Relaxed structures from a DFT study of atomic Cl adsorbed on amorphous Al2O3 with 7.2 F per nm²

They can include metastable forms and reference structures, such as a clean host or a free molecule. Learned potentials proposed many of the starting structures, and made any amorphous part.

A slab (Al36ClF8H6O53, net moment 1 μB), relaxed in r2SCAN+rVV10 with the first 52 atoms held:
104
Lattice="10.3634 0 0 -0.0736 10.699 0 0 0 28" pbc="T T F"
H 0.559 4.656 5
H 9.607 0.713 5.199
H 5.632 10.403 5.731
O 0.467 5.129 5.829
O 9.748 10.666 5.761
H 9.216 6.821 6.071
O 5.081 10.394 6.52
H 5.85 3.325 6.611
H 1.074 0.032 6.696
O 8.667 6.339 6.703
O 9.895 2.857 6.856
O 7.309 9.059 6.923
O 7.394 1.112 7.008
O 5.21 2.731 7.013
O 2.407 3.369 7.13
Al 9.449 4.684 7.081
Al 1.776 5.05 7.104
O 2.843 6.349 7.106
Al 8.641 10.293 7.097
O 1.708 0.529 7.281
Al 1.059 2.227 7.485
Al 5.694 1.061 7.626
O 7.882 4.029 7.639
O 9.609 8.793 7.656
Al 8.473 2.212 7.85
Al 5.698 9.097 7.78
Al 8.071 7.673 7.858
O 3.776 9.044 8.201
Al 3.864 3.176 8.336
O 0.419 4.942 8.326
O 9.387 0.712 8.424
Al 3.141 7.388 8.432
O 4.031 1.361 8.509
O 6.329 7.542 8.528
Al 2.936 10.63 8.5
O 5.972 10.427 8.972
Al 6.879 4.149 9.114
O 0.801 2.328 9.245
O 5.134 4.168 9.174
Al 10.305 8.272 9.16
O 1.593 7.613 9.329
O 9.011 7.104 9.36
O 7.605 2.534 9.503
O 2.728 4.054 9.619
Al 0.226 0.58 9.739
O 4.096 6.629 9.674
Al 0.954 4.024 9.782
O 1.936 10.629 9.955
O 7.274 5.504 10.122
Al 5.875 6.843 10.183
O 9.971 9.604 10.252
Al 4.009 4.947 10.604
Al 8.885 5.929 10.715
Al 5.897 10.093 10.681
O 10.077 4.576 10.917
Al 8.131 1.847 11.043
Al 1.979 7.235 11.042
O 9.824 1.301 11.205
O 6.333 8.386 11.223
O 7.016 0.563 11.473
O 2.474 5.625 11.532
O 5.206 5.733 11.642
O 0.3 7.432 11.66
Al 2.622 10.417 11.672
O 4.464 10.565 11.652
Al 10.062 9.134 11.908
O 2.769 8.526 11.97
O 8.05 3.234 12.12
O 2.3 1.438 12.293
O 5.221 2.519 12.301
O 8.598 5.915 12.514
O 0.918 10.168 12.579
Al 0.489 1.189 12.685
Al 9.522 4.255 12.775
Al 5.752 0.714 12.926
O 8.82 8.52 12.945
Al 3.613 2.341 13.037
Al 7.037 8.519 12.981
F 0.28 2.883 13.146
Al 6.635 3.218 13.199
Al 2.235 5.228 13.273
Al 9.926 6.942 13.35
Al 5.102 5.995 13.372
O 0.521 5.406 13.488
O 3.146 3.855 13.595
Al 2.722 8.149 13.72
O 6.564 10.021 13.718
O 9.431 0.741 13.832
O 6.44 7.098 13.845
O 3.433 6.532 13.851
F 4.276 1.053 14.045
O 6.107 4.682 13.988
O 6.835 1.719 14.067
F 1.026 7.866 14.144
O 8.617 4.183 14.38
Al 7.578 5.708 14.381
F 3.363 9.357 14.613
Al 7.838 0.431 14.742
F 8.954 6.778 14.861
F 8.16 10.006 15.89
Al 8.82 3.569 16.003
F 8.341 1.921 16.059
F 10.321 3.705 16.652
Cl 7.376 5.066 16.776

A slab (Al36ClF8H6O53, net moment 1 μB), relaxed in r2SCAN+rVV10 with the first 52 atoms held:
104
Lattice="10.3634 0 0 -0.0736 10.699 0 0 0 28" pbc="T T F"
H 0.559 4.656 5
H 9.607 0.713 5.199
H 5.632 10.403 5.731
O 0.467 5.129 5.829
O 9.748 10.666 5.761
H 9.216 6.821 6.071
O 5.081 10.394 6.52
H 5.85 3.325 6.611
H 1.074 0.032 6.696
O 8.667 6.339 6.703
O 9.895 2.857 6.856
O 7.309 9.059 6.923
O 7.394 1.112 7.008
O 5.21 2.731 7.013
O 2.407 3.369 7.13
Al 9.449 4.684 7.081
Al 1.776 5.05 7.104
O 2.843 6.349 7.106
Al 8.641 10.293 7.097
O 1.708 0.529 7.281
Al 1.059 2.227 7.485
Al 5.694 1.061 7.626
O 7.882 4.029 7.639
O 9.609 8.793 7.656
Al 8.473 2.212 7.85
Al 5.698 9.097 7.78
Al 8.071 7.673 7.858
O 3.776 9.044 8.201
Al 3.864 3.176 8.336
O 0.419 4.942 8.326
O 9.387 0.712 8.424
Al 3.141 7.388 8.432
O 4.031 1.361 8.509
O 6.329 7.542 8.528
Al 2.936 10.63 8.5
O 5.972 10.427 8.972
Al 6.879 4.149 9.114
O 0.801 2.328 9.245
O 5.134 4.168 9.174
Al 10.305 8.272 9.16
O 1.593 7.613 9.329
O 9.011 7.104 9.36
O 7.605 2.534 9.503
O 2.728 4.054 9.619
Al 0.226 0.58 9.739
O 4.096 6.629 9.674
Al 0.954 4.024 9.782
O 1.936 10.629 9.955
O 7.274 5.504 10.122
Al 5.875 6.843 10.183
O 9.971 9.604 10.252
Al 4.009 4.947 10.604
Al 8.888 5.916 10.706
Al 5.904 10.107 10.681
O 10.078 4.568 10.917
Al 1.989 7.249 11.042
Al 8.139 1.862 11.053
O 9.836 1.307 11.211
O 6.324 8.381 11.193
O 7.043 0.556 11.483
O 2.468 5.635 11.523
O 5.206 5.718 11.645
O 0.315 7.45 11.666
Al 2.637 10.428 11.678
O 4.48 10.589 11.653
Al 10.07 9.146 11.908
O 2.786 8.537 11.972
O 8.08 3.22 12.163
O 2.337 1.444 12.329
O 5.328 2.495 12.429
O 8.606 5.93 12.495
O 0.929 10.18 12.574
Al 0.504 1.202 12.692
Al 9.517 4.262 12.804
Al 5.785 0.722 12.94
Al 7.022 8.45 12.911
O 8.805 8.543 12.925
Al 3.672 2.335 13.073
F 0.288 2.885 13.174
Al 2.232 5.231 13.261
Al 9.933 6.943 13.333
Al 6.768 3.195 13.371
Al 5.076 5.93 13.381
O 3.205 3.884 13.54
O 0.519 5.4 13.488
Al 2.728 8.148 13.723
O 6.543 9.945 13.666
O 9.461 0.688 13.843
O 6.406 7.078 13.82
O 3.422 6.526 13.852
F 4.318 1.034 14.088
O 6.966 1.631 14.149
O 6.097 4.665 14.059
F 1.027 7.872 14.133
O 8.575 4.197 14.403
Al 7.537 5.753 14.432
Al 7.863 0.197 14.604
F 3.364 9.358 14.616
F 8.953 6.83 14.821
F 8.166 10.014 15.937
Al 8.814 4.128 16.167
F 7.537 5.395 16.246
F 10.266 4.735 16.642
Cl 8.23 2.32 17.05

A slab (Al36ClF8H6O53, net moment 1 μB), relaxed in r2SCAN+rVV10 with the first 52 atoms held:
104
Lattice="10.3634 0 0 -0.0736 10.699 0 0 0 28" pbc="T T F"
H 0.559 4.656 5
H 9.607 0.713 5.199
H 5.632 10.403 5.731
O 0.467 5.129 5.829
O 9.748 10.666 5.761
H 9.216 6.821 6.071
O 5.081 10.394 6.52
H 5.85 3.325 6.611
H 1.074 0.032 6.696
O 8.667 6.339 6.703
O 9.895 2.857 6.856
O 7.309 9.059 6.923
O 7.394 1.112 7.008
O 5.21 2.731 7.013
O 2.407 3.369 7.13
Al 9.449 4.684 7.081
Al 1.776 5.05 7.104
O 2.843 6.349 7.106
Al 8.641 10.293 7.097
O 1.708 0.529 7.281
Al 1.059 2.227 7.485
Al 5.694 1.061 7.626
O 7.882 4.029 7.639
O 9.609 8.793 7.656
Al 8.473 2.212 7.85
Al 5.698 9.097 7.78
Al 8.071 7.673 7.858
O 3.776 9.044 8.201
Al 3.864 3.176 8.336
O 0.419 4.942 8.326
O 9.387 0.712 8.424
Al 3.141 7.388 8.432
O 4.031 1.361 8.509
O 6.329 7.542 8.528
Al 2.936 10.63 8.5
O 5.972 10.427 8.972
Al 6.879 4.149 9.114
O 0.801 2.328 9.245
O 5.134 4.168 9.174
Al 10.305 8.272 9.16
O 1.593 7.613 9.329
O 9.011 7.104 9.36
O 7.605 2.534 9.503
O 2.728 4.054 9.619
Al 0.226 0.58 9.739
O 4.096 6.629 9.674
Al 0.954 4.024 9.782
O 1.936 10.629 9.955
O 7.274 5.504 10.122
Al 5.875 6.843 10.183
O 9.971 9.604 10.252
Al 4.009 4.947 10.604
Al 8.883 5.94 10.689
Al 5.895 10.09 10.676
O 10.069 4.603 10.891
Al 8.143 1.841 11.047
Al 1.981 7.248 11.046
O 9.824 1.271 11.243
O 6.344 8.377 11.204
O 7.014 0.565 11.461
O 2.47 5.635 11.525
O 4.46 10.547 11.639
O 5.209 5.71 11.651
O 0.299 7.438 11.666
Al 2.603 10.439 11.676
Al 10.069 9.148 11.909
O 2.76 8.535 11.986
O 8.037 3.253 12.102
O 2.307 1.443 12.275
O 5.198 2.504 12.299
O 8.608 5.902 12.505
O 0.903 10.18 12.6
Al 9.564 4.262 12.7
Al 0.473 1.2 12.799
Al 5.738 0.701 12.91
O 8.826 8.504 12.943
F 0.442 3.011 12.956
Al 7.037 8.496 12.955
Al 3.592 2.332 13.068
Al 6.614 3.166 13.189
Al 2.246 5.239 13.264
Al 5.088 5.941 13.389
Al 9.956 6.975 13.373
O 0.531 5.437 13.481
O 3.242 3.914 13.565
Al 2.724 8.163 13.732
O 6.568 9.999 13.668
O 6.46 7.048 13.778
O 3.437 6.544 13.861
F 4.284 1.01 14.028
O 9.458 1.203 14.019
O 6.163 4.655 14.018
O 6.805 1.684 14.064
Al 7.663 5.653 14.113
F 1.024 7.881 14.175
O 8.679 4.1 14.371
Al 7.885 0.38 14.655
F 3.357 9.345 14.668
F 8.912 6.69 14.858
Al 9.296 2.624 15.134
Cl 1.879 1.224 15.442
F 8.289 9.842 15.659
F 0.345 3.03 15.943
F 8.22 1.743 16.132

A slab (Al36F8H6O53), relaxed in r2SCAN+rVV10 with the first 52 atoms held:
103
Lattice="10.3634 0 0 -0.0736 10.699 0 0 0 28" pbc="T T F"
H 0.559 4.656 5
H 9.607 0.713 5.199
H 5.632 10.403 5.731
O 0.467 5.129 5.829
O 9.748 10.666 5.761
H 9.216 6.821 6.071
O 5.081 10.394 6.52
H 5.85 3.325 6.611
H 1.074 0.032 6.696
O 8.667 6.339 6.703
O 9.895 2.857 6.856
O 7.309 9.059 6.923
O 7.394 1.112 7.008
O 5.21 2.731 7.013
O 2.407 3.369 7.13
Al 9.449 4.684 7.081
Al 1.776 5.05 7.104
O 2.843 6.349 7.106
Al 8.641 10.293 7.097
O 1.708 0.529 7.281
Al 1.059 2.227 7.485
Al 5.694 1.061 7.626
O 7.882 4.029 7.639
O 9.609 8.793 7.656
Al 8.473 2.212 7.85
Al 5.698 9.097 7.78
Al 8.071 7.673 7.858
O 3.776 9.044 8.201
Al 3.864 3.176 8.336
O 0.419 4.942 8.326
O 9.387 0.712 8.424
Al 3.141 7.388 8.432
O 4.031 1.361 8.509
O 6.329 7.542 8.528
Al 2.936 10.63 8.5
O 5.972 10.427 8.972
Al 6.879 4.149 9.114
O 0.801 2.328 9.245
O 5.134 4.168 9.174
Al 10.305 8.272 9.16
O 1.593 7.613 9.329
O 9.011 7.104 9.36
O 7.605 2.534 9.503
O 2.728 4.054 9.619
Al 0.226 0.58 9.739
O 4.096 6.629 9.674
Al 0.954 4.024 9.782
O 1.936 10.629 9.955
O 7.274 5.504 10.122
Al 5.875 6.843 10.183
O 9.971 9.604 10.252
Al 4.009 4.947 10.604
Al 8.975 5.973 10.736
Al 5.876 10.09 10.668
O 10.045 4.476 10.958
Al 1.878 7.191 11.02
Al 8.127 1.847 11.056
O 9.839 1.319 11.177
O 6.291 8.364 11.178
O 7.026 0.523 11.479
O 2.466 5.601 11.521
O 0.169 7.131 11.481
Al 2.585 10.373 11.637
O 5.203 5.673 11.654
O 4.443 10.518 11.668
O 2.766 8.453 11.893
Al 9.701 9.677 12.064
O 2.277 1.465 12.288
O 5.224 2.401 12.321
O 8.05 3.164 12.252
O 0.987 10.139 12.486
O 8.554 5.854 12.588
Al 0.482 1.155 12.705
Al 9.527 4.192 12.824
O 8.761 8.392 12.84
Al 6.967 8.372 12.873
Al 5.682 0.616 12.961
Al 3.602 2.314 13.026
Al 2.236 5.207 13.237
Al 9.984 6.967 13.178
F 0.216 2.783 13.322
Al 6.598 3.045 13.26
O 9.329 0.286 13.358
Al 4.995 5.824 13.376
O 3.262 3.895 13.543
O 0.534 5.355 13.518
Al 2.768 8.127 13.625
O 6.519 9.858 13.648
O 6.355 6.986 13.759
O 3.402 6.493 13.866
O 6.067 4.536 13.998
F 1.064 7.873 13.957
F 4.216 1.024 14.073
O 6.824 1.567 14.13
Al 7.459 5.616 14.139
Al 7.907 0.204 14.393
O 8.733 4.335 14.522
F 3.426 9.304 14.549
F 9.441 6.875 14.958
Al 9.289 5.323 15.834
F 8.217 10.48 15.94
F 7.6 5.844 16.016
F 10.315 5.05 17.062
